Relaxed structures: amorphous SiO2/HfO2 with an oxide layer of 75% Ra and 25% Po

Each slab has the added oxide between SiO2 below and HfO2 above. Learned potentials melted, quenched and relaxed it. DFT then relaxed only its middle, for up to 12 steps.

A slab (Hf24O106Po2Ra6Si24), relaxed in r2SCAN:
162
Lattice="10.5 0 0 0 10.5 0 0 0 31" pbc="T T F"
O 2.177 1.953 5.462
O 4.917 3.121 5.724
O 10.025 1.533 5.88
O 7.594 2.522 5.976
O 1.139 9.95 5.982
O 7.888 10.375 6.109
Si 1.027 1.058 6.24
Si 3.613 2.255 6.235
O 4.228 0.771 6.409
Si 8.544 1.323 6.525
O 7.317 7.693 6.506
Si 6.32 3.353 6.561
O 6.665 4.953 6.568
O 0.892 7.412 6.721
O 9.104 5.886 6.842
O 3.289 8.769 6.86
Si 1.653 8.799 7.029
O 0.946 4.78 7.063
Si 7.544 6.204 7.149
Si 7.343 9.203 7.109
Si 0.102 6.146 7.37
Si 4.272 9.977 7.378
O 3.107 3.1 7.535
O 5.803 9.532 7.501
O 1.308 1.248 7.846
O 6.145 2.661 8.039
Si 2.081 4.221 8.07
O 8.712 1.345 8.169
O 3.034 5.487 8.426
O 8.376 9.32 8.389
O 1.35 9.315 8.571
O 7.179 6.339 8.727
O 3.615 0.023 8.763
Si 2.012 0.276 8.957
O 10.498 6.438 8.95
Si 8.544 0.18 9.293
Si 5.956 2.99 9.617
O 1.54 3.839 9.598
O 5.223 4.422 9.582
Si 4.068 5.525 9.653
O 4.826 6.921 9.751
Si 6.422 6.84 10.047
O 9.827 0.104 10.166
O 7.231 0.381 10.211
O 6.733 8.375 10.229
O 7.375 3.046 10.356
O 9.18 4.793 10.37
O 1.655 0.732 10.486
O 5.01 2.009 10.492
Si 10.04 6.157 10.457
O 3.262 5.322 11.037
O 9.38 7.514 11.021
Si 1.84 4.543 11.051
Si 6.712 9.664 11.13
Si 8.663 3.494 11.192
Si 0.273 0.636 11.449
O 0.779 5.72 11.428
O 6.746 6.055 11.427
O 9.712 2.34 11.555
O 5.207 10.045 11.593
Si 4.95 1.159 11.862
O 1.951 3.541 12.287
Si 9.296 8.583 12.263
O 7.805 9.352 12.302
O 10.454 9.707 12.309
O 3.503 1.344 12.539
O 8.133 4.137 12.642
Si 6.859 5.17 12.813
O 0.902 1.275 12.915
O 6.024 1.412 13.047
Si 2.227 2.161 13.091
O 5.497 4.372 13.08
Po 4.398 7.062 13.536
O 9.295 7.726 13.607
O 2.76 7.978 13.901
O 7.1 6.127 14.105
O 5.616 8.591 14.299
Ra 8.981 2.209 14.533
O 2.56 2.552 14.643
Hf 5.881 0.184 14.712
Hf 7.651 7.933 14.932
Po 4.549 3.598 15.025
Ra 0.782 6.737 15.067
O 4.136 5.805 15.172
O 7.668 10.068 15.153
O 6.24 2.126 15.57
O 9.319 8.063 16.149
O 4.768 0.168 16.291
O 9.416 0.795 16.66
Ra 1.919 0.578 16.828
O 6.935 8.015 16.775
O 1.551 8.368 16.892
O 9.409 3.561 16.955
O 4.45 3.428 17.054
Hf 8.502 9.571 17.223
Ra 4.325 8.065 17.572
Hf 5.633 1.705 17.664
Hf 9.087 2.104 18.154
Ra 7.518 5.46 18.158
O 7.185 0.265 18.282
O 7.1 2.826 18.403
Hf 0.704 8.089 18.641
O 4.008 1.192 18.69
O 9.833 9.699 18.725
O 0.478 1.827 18.833
O 9.56 6.898 19.047
O 2.093 6.726 19.173
O 5.482 6.611 19.343
O 2.052 9.743 19.317
Ra 2.749 3.846 19.495
O 5.517 9.368 19.911
Hf 0.462 0.338 20.28
Hf 3.826 0.011 20.429
Hf 7.18 0.026 20.431
O 8.968 1.229 20.449
O 5.62 1.3 20.724
O 2.169 1.381 20.8
O 0.416 8.455 20.865
Hf 9.234 7.119 21.037
Hf 5.756 7.476 20.994
O 7.674 8.577 20.954
Hf 2.233 7.157 21.136
O 7.452 5.938 21.249
O 3.727 8.461 21.245
O 3.636 5.654 21.318
O 0.362 5.786 21.348
O 0.342 3.095 22.182
O 3.842 3.108 22.178
O 7.36 3.126 22.195
O 0.263 0.557 22.388
O 3.878 0.551 22.446
O 7.386 0.57 22.446
Hf 5.606 2.145 22.645
Hf 9.082 2.124 22.635
Hf 2.094 2.153 22.716
O 2.083 6.567 23.044
O 5.585 6.566 23.038
O 9.097 6.562 23.043
Hf 0.354 5.029 23.242
Hf 3.854 5.032 23.241
Hf 7.359 5.03 23.241
O 2.103 4.043 23.739
O 5.604 4.046 23.738
O 9.103 4.039 23.748
O 2.088 9.137 23.721
O 5.593 9.138 23.709
O 9.088 9.133 23.723
Hf 0.333 10.235 24.268
Hf 3.835 10.238 24.258
Hf 7.336 10.237 24.269
O 2.093 1.073 24.423
O 5.592 1.073 24.425
O 9.094 1.069 24.441
Hf 2.09 7.469 24.849
Hf 5.591 7.474 24.844
Hf 9.094 7.465 24.851
O 0.344 6.215 24.988
O 3.844 6.218 24.982
O 7.344 6.22 24.979
O 0.34 8.655 25.569
O 3.846 8.66 25.561
O 7.333 8.658 25.569

A slab (Hf24O106Po2Ra6Si24), relaxed in r2SCAN:
162
Lattice="10.5 0 0 0 10.5 0 0 0 30" pbc="T T F"
O 7.251 0.693 5.302
O 0.292 7.362 5.333
O 4.544 0.043 5.386
O 9.718 9.804 5.418
O 3.735 7.748 5.527
O 1.915 9.595 5.458
O 5.562 2.706 5.776
O 0.119 4.393 5.75
Si 5.759 1.071 5.939
Si 0.486 8.895 5.902
Si 3.477 9.357 5.908
Si 8.717 0.44 6.034
O 9.642 1.796 6.032
O 4.323 5.068 6.032
Si 0.344 5.976 6.229
Si 3.5 6.407 6.489
Si 5.507 4.121 6.648
Si 10.071 3.192 6.745
O 1.92 6.02 6.707
O 6.832 5.11 6.779
O 9.479 6.137 7.159
O 5.866 0.78 7.535
O 8.721 3.647 7.51
O 0.529 8.757 7.536
O 3.595 9.379 7.536
O 8.28 10.356 7.505
Si 8.234 5.179 7.646
O 4.152 6.838 7.916
O 6.113 8.684 7.922
O 0.654 3.058 7.961
O 5.189 3.599 8.156
Si 6.819 10.139 8.189
Si 4.563 8.34 8.34
O 0.574 0.648 8.533
O 3.019 2.089 8.807
Si 1.385 2.032 8.948
Si 0.458 9.596 8.909
O 8.009 5.472 9.211
Si 4.409 2.784 9.342
O 9.501 9.515 9.665
O 6.928 10.199 9.808
O 4.514 8.325 9.962
O 1.552 9.075 9.978
O 5.35 1.703 10.104
O 2.483 6.604 10.155
O 1.083 2.545 10.45
O 4.105 3.904 10.484
Si 8.121 4.848 10.707
O 9.184 3.622 10.86
Si 3.844 7.186 10.906
Si 1.605 7.767 10.922
Si 8.699 10.307 10.927
Si 6.083 0.601 11.059
O 6.672 4.272 11.098
O 9.907 0.889 11.277
Si 10.246 2.478 11.383
O 0.173 7.337 11.425
Si 5.154 4.546 11.543
O 4.886 6.165 11.528
O 7.575 0.856 11.662
O 8.422 6.139 11.654
O 8.463 8.912 11.809
O 2.853 7.947 12.04
Si 9.194 7.485 12.086
O 5.152 10.479 12.168
O 0.173 2.773 12.896
O 4.962 3.904 12.992
O 9.377 7.503 13.675
Ra 2.928 0.643 14.033
O 1.303 8.818 14.084
O 6.678 6.905 14.282
O 4.417 8.657 14.32
Po 6.364 8.901 14.26
O 3.584 5.633 14.374
Po 0.38 4.104 14.507
Si 4.417 4.24 14.513
Hf 2.817 7.416 14.648
Si 0.047 7.974 14.72
O 8.926 4.565 14.84
O 3.456 3.066 14.998
O 0.872 6.56 15.037
O 5.759 4.391 15.466
Hf 7.362 5.548 15.483
O 0.443 2.634 15.807
O 9.86 8.626 15.967
O 6.576 9.219 16.189
O 2.823 7.708 16.522
O 3.688 0.098 16.65
O 7.682 6.442 17.186
Ra 10.036 0.427 17.323
Ra 6.01 1.565 17.644
Ra 2.69 3.079 17.707
Hf 3.623 9.02 17.8
Ra 0.391 7.016 17.908
Hf 6.817 8.167 18.067
O 4.995 7.281 18.196
O 8.371 9.306 18.745
O 5.454 9.756 18.716
O 8.328 1.796 18.809
O 0.881 4.566 18.763
O 1.9 9.155 18.795
O 1.341 1.295 18.875
O 4.812 4.536 19.135
Ra 8.337 4.877 19.784
O 4.717 1.562 19.886
O 2.002 6.718 19.984
Hf 4.858 6.434 20.134
O 6.993 7.573 20.052
O 10.293 8.132 20.491
O 3.985 8.335 20.476
O 2.648 3.021 20.629
Hf 1.455 4.843 20.619
Hf 4.914 10.218 20.624
Hf 1.312 1.563 20.723
Hf 8.458 1.713 20.745
Hf 1.814 8.52 20.695
Hf 8.524 8.887 20.696
O 10.167 2.748 20.846
Hf 4.864 3.454 20.807
O 6.821 2.835 20.86
O 2.864 0.046 21.239
O 9.901 0.153 21.187
O 6.192 5.362 21.208
O 6.911 10.468 21.176
O 3.48 5.308 21.287
O 10.239 5.469 21.319
O 1.401 3.976 22.879
O 4.9 3.974 22.877
O 8.397 3.976 22.88
O 1.402 9.226 22.876
O 4.899 9.223 22.878
O 8.397 9.226 22.875
O 4.899 1.25 23.072
O 1.401 1.253 23.072
O 8.399 1.252 23.071
O 1.399 6.501 23.07
O 4.899 6.498 23.072
O 8.399 6.5 23.071
Hf 3.149 0.135 23.363
Hf 6.649 0.135 23.362
Hf 10.149 0.138 23.358
Hf 3.148 5.385 23.36
Hf 6.648 5.385 23.363
Hf 10.148 5.386 23.363
Hf 1.401 2.721 24.463
Hf 4.9 2.72 24.46
Hf 8.399 2.721 24.462
Hf 1.4 7.971 24.459
Hf 4.899 7.969 24.461
Hf 8.399 7.971 24.458
O 3.15 4.012 24.833
O 6.647 4.012 24.835
O 10.149 4.014 24.835
O 3.148 9.262 24.834
O 6.65 9.262 24.834
O 10.148 9.264 24.828
O 3.149 1.571 24.889
O 6.65 1.571 24.888
O 10.149 1.573 24.887
O 3.148 6.821 24.885
O 6.649 6.821 24.887
O 10.149 6.824 24.886

A slab (Hf24O106Po2Ra6Si24), relaxed in r2SCAN:
162
Lattice="10.5 0 0 0 10.5 0 0 0 30" pbc="T T F"
O 6.674 5.241 5.231
O 9.338 4.465 5.372
O 5.724 2.921 5.475
O 8.583 6.984 5.46
O 5.652 0.36 5.604
O 0.932 2.723 5.747
O 3.814 4.537 5.686
O 0.122 8.522 5.703
O 7.84 9.416 5.699
O 1.144 0.239 5.946
Si 5.435 4.437 5.93
Si 8.158 5.497 5.861
O 5.369 8.294 5.851
O 3.397 1.702 6.038
O 3.029 6.829 6.067
Si 9.041 8.372 6.117
Si 5.002 1.686 6.221
Si 0.051 3.935 6.325
Si 6.322 9.556 6.265
Si 1.845 1.586 6.448
O 1.177 5.092 6.548
Si 1.333 9.261 6.549
Si 2.759 5.348 6.649
O 2.973 9.179 6.592
Si 4.019 7.942 6.683
O 5.596 4.886 7.492
O 8.157 5.403 7.488
O 9.838 3.473 7.72
O 8.956 8.503 7.739
O 5.412 1.902 7.766
O 6.14 9.698 7.883
O 1.737 1.59 8.068
O 4.577 7.365 8.119
O 0.969 8.95 8.106
O 3.217 5.222 8.231
Si 8.679 4.283 8.538
Si 4.744 5.787 8.545
O 9.903 0.354 8.801
Si 9.995 9.21 8.751
O 7.448 3.324 8.996
Si 6.352 2.162 9.059
Si 0.773 1.153 9.315
O 7.234 0.846 9.422
Si 6.405 9.951 9.427
O 9.231 4.56 9.997
O 5.255 5.73 10.054
O 1.701 0.15 10.229
O 7.175 8.809 10.213
O 0.406 2.355 10.342
O 9.822 8.831 10.309
O 5.05 10.245 10.256
O 5.374 2.355 10.373
O 0.712 5.878 10.748
O 8.494 6.742 10.676
Si 8.456 8.289 11.026
Si 9.627 5.665 11.112
Si 5.091 0.999 11.312
O 3.258 5.046 11.511
Si 4.502 6.106 11.473
O 3.733 7.566 11.499
Si 2.196 0.237 11.763
O 3.61 0.979 11.942
Si 1.705 5.302 11.907
Si 0.353 2.531 11.984
Ra 7.115 3.832 12.265
O 6.22 0.92 12.434
O 1.192 3.852 12.41
O 2.055 9.283 12.464
O 1.179 1.209 12.584
O 9.425 2.316 12.647
O 9.355 5.336 12.63
O 5.569 6.103 12.645
O 8.422 8.64 12.603
Si 2.71 7.832 12.76
O 1.687 6.591 12.931
Po 9.531 10.443 13.362
Po 5.576 8.342 13.809
O 3.599 7.851 14.123
O 5.992 2.992 14.42
Hf 6.241 1.118 14.596
O 4.898 10.103 14.592
O 8.144 0.493 14.684
O 0.008 9.521 14.774
Ra 9.312 6.825 14.993
O 6.373 7.595 15.42
O 1.317 6.633 15.822
Ra 2.388 9.07 16.518
O 6.149 1.276 16.608
Ra 5.406 3.836 16.885
O 7.288 5.807 17.019
O 9.922 4.564 17.354
O 5.158 9.075 17.384
Ra 9.386 2.002 17.536
Hf 1.05 5.82 17.492
O 4.382 6.125 17.457
Hf 5.945 7.235 17.586
O 1.361 1.171 17.906
O 9.995 7.067 17.946
Hf 5.742 0.198 18.194
O 2.451 4.255 18.252
Hf 8.646 5.644 18.541
O 2.119 7.045 18.704
O 7.665 0.456 18.843
O 3.991 1.024 18.79
O 7.597 3.869 19.037
Hf 2.274 2.385 19.063
O 7.467 7.411 19.064
Hf 3.562 5.783 19.421
O 4.88 4.255 19.74
O 4.982 7.161 19.739
O 0.525 2.946 19.911
O 9.896 5.604 20.3
O 5.716 9.753 20.253
Ra 0.417 8.211 20.449
Hf 6.548 3.752 20.685
Hf 4.045 0.398 20.816
Hf 7.385 0.521 20.781
O 5.764 1.774 20.8
Hf 6.572 7.61 20.809
O 2.826 2.005 21.08
O 2.271 5.459 21.095
Hf 0.524 4.35 21.188
O 2.878 9.382 21.236
O 8.168 2.302 21.284
O 7.184 5.708 21.253
O 8.022 9.114 21.281
O 4.324 0.442 22.867
O 9.575 0.45 22.872
O 4.318 3.945 22.862
O 9.569 3.959 22.869
O 4.325 7.44 22.87
O 9.577 7.464 22.879
O 1.794 0.448 23.064
O 7.044 0.449 23.068
O 1.788 3.948 23.055
O 7.041 3.954 23.062
O 1.795 7.451 23.067
O 7.047 7.453 23.074
Hf 2.905 2.199 23.344
Hf 8.154 2.203 23.349
Hf 2.909 5.697 23.346
Hf 8.159 5.703 23.358
Hf 2.91 9.198 23.351
Hf 8.163 9.203 23.363
Hf 5.57 0.446 24.455
Hf 0.321 0.452 24.457
Hf 5.566 3.947 24.45
Hf 0.321 3.951 24.452
Hf 5.572 7.446 24.459
Hf 0.327 7.453 24.462
O 4.269 2.198 24.821
O 9.52 2.21 24.823
O 4.274 5.691 24.824
O 9.528 5.707 24.832
O 4.275 9.195 24.828
O 9.526 9.211 24.843
O 1.464 2.202 24.874
O 6.712 2.199 24.874
O 1.471 5.697 24.873
O 6.716 5.696 24.883
O 1.47 9.203 24.879
O 6.716 9.2 24.885

A slab (Hf24O106Po2Ra6Si24), relaxed in r2SCAN:
162
Lattice="10.5 0 0 0 10.5 0 0 0 30" pbc="T T F"
O 9.456 5.36 5.281
O 6.75 5.894 5.302
O 4.896 7.964 5.276
O 4.37 0.25 5.577
O 0.571 7.324 5.577
O 1.628 4.806 5.663
O 4.18 5.397 5.735
O 2.514 9.02 5.678
Si 5.356 6.507 5.896
O 6.089 2.103 6.043
O 3.513 2.834 6.022
Si 0.357 5.767 6.016
Si 4.083 9.208 6.001
O 0.042 10.028 6.031
Si 8.049 5.33 6.107
Si 1.043 8.726 6.237
Si 3.06 4.377 6.335
Si 4.574 1.642 6.395
O 7.927 3.803 6.616
O 8.487 1.21 6.813
Si 7.349 2.369 7.024
Si 9.803 0.37 7.235
O 8.207 6.273 7.428
O 5.62 6.753 7.478
O 0.142 5.611 7.637
O 4.476 9.098 7.582
O 1.114 8.47 7.83
O 0.369 1.413 7.939
O 4.504 1.344 8
O 2.906 4.525 7.959
Si 4.758 7.742 8.416
O 9.441 9.755 8.364
Si 9.351 6.058 8.542
O 6.78 2.412 8.56
O 3.315 7.041 8.582
Si 0.017 8.71 8.987
Si 5.482 1.664 9.239
Si 3.041 5.582 9.177
O 9.629 7.406 9.373
Si 0.523 1.883 9.48
O 1.329 3.262 9.536
O 8.992 4.868 9.553
O 5.3 8.202 9.87
O 5.768 0.263 9.972
O 9.528 2.229 10.029
O 4.286 5.112 10.13
O 1.752 5.649 10.174
O 4.71 2.565 10.318
O 1.387 0.902 10.413
O 0.842 8.965 10.353
Si 9.141 3.685 10.677
Si 5.019 9.561 10.764
Si 1.404 4.206 10.855
O 3.406 9.771 10.944
Si 4.237 3.842 11.165
Si 1.8 10.039 11.196
O 7.774 3.589 11.465
O 10.463 4.144 11.574
O 2.698 3.725 11.718
O 5.814 9.448 12.16
O 5.19 4.053 12.44
Po 9.871 8.306 12.644
Po 6.906 5.047 12.732
O 1.23 9.932 12.698
O 7.741 7.842 12.949
O 10.357 6.539 13.433
Si 6.759 9.103 13.42
O 7.823 10.271 13.844
O 7.791 3.876 14.139
O 3.422 9.839 14.264
O 10.156 0.839 14.604
O 5.941 5.488 14.609
O 9.807 8.763 14.574
O 5.859 8.779 14.685
Hf 1.692 0.261 14.883
Si 9.066 10.236 14.943
Si 4.373 9.105 15.326
Si 7.075 4.652 15.47
Hf 9.939 6.692 15.577
O 2.012 1.962 15.657
O 8.26 5.737 15.885
O 3.836 7.713 15.979
O 0.586 5.358 16.191
Ra 10.082 2.949 16.505
O 8.685 10.184 16.474
O 6.639 3.703 16.633
O 1.414 9.748 16.579
O 4.455 10.039 16.643
Ra 3.399 5.114 16.811
O 9.829 7.726 17.259
Ra 6.55 1.089 17.534
Hf 3.01 8.649 17.737
O 1.957 7.04 17.76
Ra 6.908 7.19 17.965
Hf 10.135 9.553 18.242
O 10.376 1.137 18.504
Ra 2.56 1.471 18.546
O 1.182 4.534 18.838
Hf 0.343 6.355 18.789
O 5.014 5.561 18.998
O 4.468 8.374 19.037
O 8.915 5.5 19.056
O 1.604 9.424 19.197
O 8.371 10.18 19.228
O 4.956 0.552 19.403
O 9.782 8.19 19.813
O 7.853 2.716 19.972
Hf 9.403 1.503 20.221
O 1.477 6.745 20.374
O 2.688 2.856 20.527
O 6.578 7.988 20.649
Hf 8.594 4.513 20.747
Hf 4.967 6.399 20.738
Hf 4.995 9.597 20.735
O 10.322 3.067 20.828
Ra 5.253 2.826 20.859
Hf 1.597 4.377 20.884
Hf 8.284 9.073 21.001
Hf 1.879 8.608 21.099
O 3.683 7.917 21.34
O 6.747 5.306 21.376
O 3.217 10.389 21.408
O 9.986 10.477 21.416
O 3.442 5.26 21.462
O 10.199 5.434 21.516
O 6.827 10.494 21.454
O 1.519 4.023 23.087
O 5.026 4.024 23.089
O 8.519 4.02 23.091
O 1.518 9.273 23.087
O 5.029 9.273 23.088
O 8.519 9.271 23.091
O 1.518 1.296 23.28
O 5.021 1.298 23.282
O 8.518 1.296 23.288
O 1.52 6.547 23.279
O 5.023 6.548 23.283
O 8.521 6.546 23.285
Hf 3.27 0.184 23.571
Hf 6.769 0.18 23.576
Hf 10.268 0.181 23.574
Hf 3.271 5.434 23.571
Hf 6.771 5.431 23.575
Hf 10.269 5.432 23.573
Hf 1.52 2.767 24.669
Hf 5.021 2.767 24.671
Hf 8.519 2.767 24.674
Hf 1.522 8.017 24.67
Hf 5.024 8.017 24.672
Hf 8.522 8.016 24.674
O 3.269 4.06 25.041
O 6.769 4.057 25.048
O 10.268 4.059 25.045
O 3.271 9.31 25.04
O 6.771 9.307 25.05
O 10.27 9.309 25.046
O 3.268 1.619 25.095
O 6.767 1.617 25.102
O 10.271 1.619 25.099
O 3.271 6.87 25.096
O 6.772 6.866 25.101
O 10.273 6.869 25.097

A slab (Hf24O106Po2Ra6Si24), relaxed in r2SCAN:
162
Lattice="10.5 0 0 0 10.5 0 0 0 30" pbc="T T F"
O 3.771 7.743 5.268
O 9.585 5.311 5.372
O 9.933 0.17 5.546
O 9.465 2.635 5.495
O 1.26 6.575 5.545
O 5.697 9.625 5.549
O 1.648 9.165 5.646
O 7.476 1.032 5.909
O 9.752 8.157 5.925
O 6.062 6.858 6.04
Si 2.315 7.725 5.965
Si 10.224 6.617 6.11
Si 5.131 8.196 6.055
O 4.958 1.707 6.246
Si 9.016 1.282 6.263
Si 9.757 3.975 6.3
Si 0.182 9.459 6.262
Si 6.038 0.501 6.372
O 5.662 4.224 6.614
O 0.708 3.971 7.017
Si 4.71 3.021 7.184
O 3.136 3.356 7.212
Si 5.891 5.716 7.214
O 8.655 4.036 7.489
O 2.402 7.455 7.575
O 4.741 8.423 7.626
O 9.818 6.382 7.681
O 0.458 9.829 7.838
O 6.136 0.165 7.931
O 9.345 1.273 7.883
Si 1.774 3.389 8.082
O 4.539 5.926 8.105
O 7.151 5.95 8.203
Si 8.667 5.42 8.322
Si 3.788 7.325 8.382
O 1.317 1.88 8.513
Si 0.189 0.711 8.672
O 5.104 2.772 8.728
O 1.75 4.347 9.384
Si 6.073 10.458 9.499
O 7.051 9.175 9.735
O 9.036 5.185 9.867
O 9.726 8.144 9.861
O 3.939 7.558 9.959
O 1.964 9.115 9.98
O 4.539 10.143 9.983
O 10.29 0.407 10.241
Si 5.816 2.837 10.173
O 6.533 1.343 10.286
O 6.758 4.146 10.37
Si 8.244 8.392 10.507
Si 0.738 8.167 10.571
Si 3.495 9.003 10.551
O 1.266 6.659 10.697
Si 1.548 5.014 10.886
Si 7.853 5.251 10.979
O 7.568 6.948 10.954
O 4.785 2.892 11.427
O 3.06 4.893 11.528
O 8.497 9.433 11.749
Si 9.951 10.297 11.782
O 0.52 4.455 11.925
O 0.45 8.969 11.978
O 3.648 9.013 12.138
Si 3.88 3.854 12.442
O 8.116 4.906 12.483
O 9.937 0.851 12.946
Po 3.781 0.611 12.964
Ra 5.992 7.953 13.072
O 4.895 4.776 13.316
O 3.127 2.783 13.386
Ra 7.73 2.434 13.575
O 5.624 0.368 13.667
Ra 10.106 5.897 13.832
O 2.991 10.473 14.62
Si 4.922 5.433 14.839
O 6.553 5.665 14.939
O 4.175 6.843 14.976
O 9.589 3.682 15.142
Ra 1.109 1.742 15.287
O 7.263 8.14 15.349
O 4.272 4.349 15.864
Si 7.239 6.704 16.062
O 7.031 3.301 16.442
Ra 4.871 9.364 16.426
O 8.673 6.076 16.531
Hf 8.965 3.843 16.96
Po 5.203 2.854 17.161
O 6.172 6.688 17.276
O 2.912 1.121 17.422
O 9.791 1.997 17.363
O 6.169 0.875 17.647
Ra 2.831 5.914 17.726
O 0.102 4.902 17.812
O 5.107 4.383 18.64
O 8.014 4.979 18.907
Hf 9.711 6.256 18.918
O 0.849 7.491 18.973
O 8.021 7.544 19.146
O 8.025 2.509 19.196
O 1.134 2.578 19.219
Hf 6.342 6.238 19.23
O 4.605 7.333 19.163
Hf 2.64 1.128 19.301
Hf 9.858 1.436 19.262
O 4.588 1.979 19.439
Hf 6.574 1.061 19.558
O 0.751 10.498 19.685
O 8.433 10.496 19.757
O 3.134 9.768 19.924
O 2.859 4.757 20.298
Hf 1.177 8.682 20.521
O 6.057 9.873 20.456
Hf 4.557 3.653 20.643
O 9.976 5.044 20.576
Hf 8.065 3.85 20.693
Hf 4.494 8.535 20.699
Hf 7.948 8.789 20.694
Hf 1.167 3.817 20.759
O 6.255 4.872 20.846
O 9.796 2.456 21.128
O 9.813 7.979 21.139
O 2.786 2.35 21.212
O 6.409 2.363 21.196
O 6.355 7.488 21.164
O 2.741 7.606 21.256
O 1.059 3.57 22.822
O 4.565 3.569 22.816
O 8.063 3.57 22.819
O 1.064 8.821 22.832
O 4.566 8.822 22.832
O 8.067 8.824 22.834
O 1.063 1.043 23.02
O 4.564 1.042 23.019
O 8.064 1.043 23.027
O 1.065 6.295 23.02
O 4.565 6.295 23.015
O 8.064 6.298 23.021
Hf 2.814 2.159 23.302
Hf 6.313 2.158 23.304
Hf 9.813 2.161 23.308
Hf 2.815 7.412 23.313
Hf 6.314 7.413 23.312
Hf 9.815 7.413 23.314
Hf 1.063 4.824 24.406
Hf 4.564 4.822 24.401
Hf 8.062 4.822 24.404
Hf 1.063 10.077 24.415
Hf 4.563 10.076 24.416
Hf 8.064 10.075 24.419
O 2.813 0.726 24.837
O 6.31 0.724 24.84
O 9.815 0.726 24.841
O 2.815 3.531 24.772
O 6.312 3.528 24.773
O 9.81 3.53 24.779
O 2.815 5.971 24.834
O 6.311 5.97 24.834
O 9.813 5.971 24.834
O 2.814 8.783 24.786
O 6.315 8.78 24.788
O 9.816 8.783 24.79

A slab (Hf24O106Po2Ra6Si24), relaxed in r2SCAN:
162
Lattice="10.5 0 0 0 10.5 0 0 0 30" pbc="T T F"
O 0.125 0.099 5.244
O 0.422 7.996 5.302
O 8.546 9.056 5.548
O 2.744 9.601 5.451
O 8.246 1.367 5.669
Si 1.164 9.407 5.71
O 8.871 6.288 5.811
O 7.656 3.997 5.853
Si 9.131 0.048 5.951
Si 9.46 7.758 6.032
O 4.395 0.877 6.401
O 6.388 6.367 6.388
O 4.925 8.612 6.466
Si 7.702 5.45 6.587
Si 3.871 9.848 6.636
Si 7.792 2.586 6.658
O 3.899 6.18 7.108
Si 5.206 7.167 7.149
O 3.931 3.467 7.212
O 6.352 2.299 7.312
O 1.158 9.436 7.322
Si 4.771 2.083 7.444
O 9.299 10.493 7.58
O 9.624 7.905 7.667
O 8.867 2.793 7.87
Si 3.706 4.853 8.044
Si 10.282 9.322 8.128
O 7.91 5.144 8.193
O 3.472 9.816 8.224
O 2.251 5.004 8.743
O 5.641 7.363 8.714
O 4.45 1.598 8.957
Si 8.786 3.986 8.98
O 10.211 4.676 9.21
O 4.748 5.022 9.306
Si 4.03 0.087 9.551
O 0.129 9.644 9.688
Si 1.12 5.024 9.884
Si 5.045 6.503 9.944
O 8.162 3.349 10.315
O 5.253 9.995 10.337
O 0.887 1.735 10.369
O 2.687 10.48 10.505
Si 1.087 0.136 10.623
O 1.175 6.498 10.562
O 3.711 7.191 10.566
O 1.35 4.061 11.145
O 6.167 6.407 11.111
Si 2.393 7.02 11.506
Ra 7.347 10.498 11.464
Si 0.884 2.637 11.743
Si 8.586 3.489 11.883
O 9.309 4.935 12.025
O 0.488 0.044 12.122
O 1.837 8.348 12.22
O 9.815 2.491 12.273
O 7.227 3.13 12.667
O 2.812 6.032 12.712
Si 6.26 6.605 12.703
O 1.874 2.453 13.024
Po 10.356 8.716 13.028
O 4.519 2.856 13.065
O 6.025 8.166 13.138
O 7.746 6.331 13.242
O 6.144 0.864 13.524
O 5.252 5.609 13.502
Si 9.205 5.612 13.505
Si 6.022 2.44 13.608
O 10.308 6.711 13.905
Si 3.171 2.837 13.998
Si 3.685 5.793 14.053
Ra 3.331 9.748 14.141
O 8.248 9.217 14.171
O 3.082 4.375 14.635
Si 6.828 8.596 14.57
O 9.112 4.516 14.654
O 0.634 9.301 14.698
O 6.195 3.022 15.123
O 3.18 1.794 15.197
O 3.735 6.939 15.158
O 5.683 9.309 15.469
O 6.99 7.275 15.551
Po 6.873 5.035 15.72
Ra 10.213 2.623 16.23
Ra 9.801 7.867 16.576
Ra 5.563 1.074 16.865
O 5.362 5.606 16.939
Hf 5.108 7.703 16.863
O 3.438 8.858 17.044
O 8.185 1.546 17.232
O 8.18 4.951 17.259
Ra 2.76 5.034 17.794
O 6.69 8.375 17.981
O 1.214 7.327 18.514
O 1.499 2.882 18.722
O 4.205 7.176 18.798
O 4.235 3.016 18.896
Hf 2.692 8.704 18.934
O 1.567 10.468 18.936
O 9.512 3.341 18.98
O 9.389 10.158 18.995
O 4.11 10.457 19.056
Hf 8.35 1.561 19.158
O 8.987 6.906 19.155
Hf 8.181 4.904 19.308
Hf 2.779 1.566 19.463
Hf 7.938 8.748 19.488
O 6.909 0.211 19.656
O 7.043 3.052 19.707
O 6.385 5.433 20.01
O 1.249 5.176 20.316
Hf 0.22 6.895 20.406
Hf 0.379 3.381 20.503
Hf 5.261 3.53 20.491
Hf 5.101 6.861 20.575
Hf 5.272 10.192 20.634
Hf 0.258 10.299 20.582
O 1.353 8.574 20.706
O 6.464 8.411 20.779
O 9.44 1.547 20.97
O 1.516 1.613 20.995
O 4.348 1.621 21.041
O 9.297 5.029 21.012
O 4.08 5.12 21.037
O 3.94 8.618 20.978
O 9.332 8.653 21.081
O 0.016 3.353 22.695
O 5.265 3.357 22.687
O 0.017 6.848 22.694
O 5.264 6.849 22.684
O 5.265 10.35 22.682
O 0.017 10.351 22.694
O 2.735 3.353 22.875
O 7.99 3.352 22.884
O 2.735 6.847 22.881
O 7.989 6.851 22.887
O 2.738 10.35 22.88
O 7.989 10.351 22.884
Hf 3.854 1.602 23.162
Hf 9.107 1.601 23.175
Hf 3.855 5.101 23.167
Hf 9.107 5.103 23.178
Hf 3.853 8.599 23.164
Hf 9.105 8.601 23.176
Hf 1.273 3.35 24.276
Hf 6.519 3.351 24.272
Hf 1.27 6.848 24.279
Hf 6.514 6.85 24.273
Hf 1.272 10.349 24.275
Hf 6.515 10.35 24.269
O 5.222 1.602 24.636
O 10.477 1.601 24.649
O 5.221 5.109 24.645
O 5.222 8.602 24.637
O 10.478 8.602 24.648
O 2.42 1.603 24.692
O 7.663 1.601 24.696
O 2.419 5.096 24.698
O 7.663 5.099 24.7
O 10.474 5.106 24.655
O 2.42 8.597 24.697
O 7.664 8.601 24.7
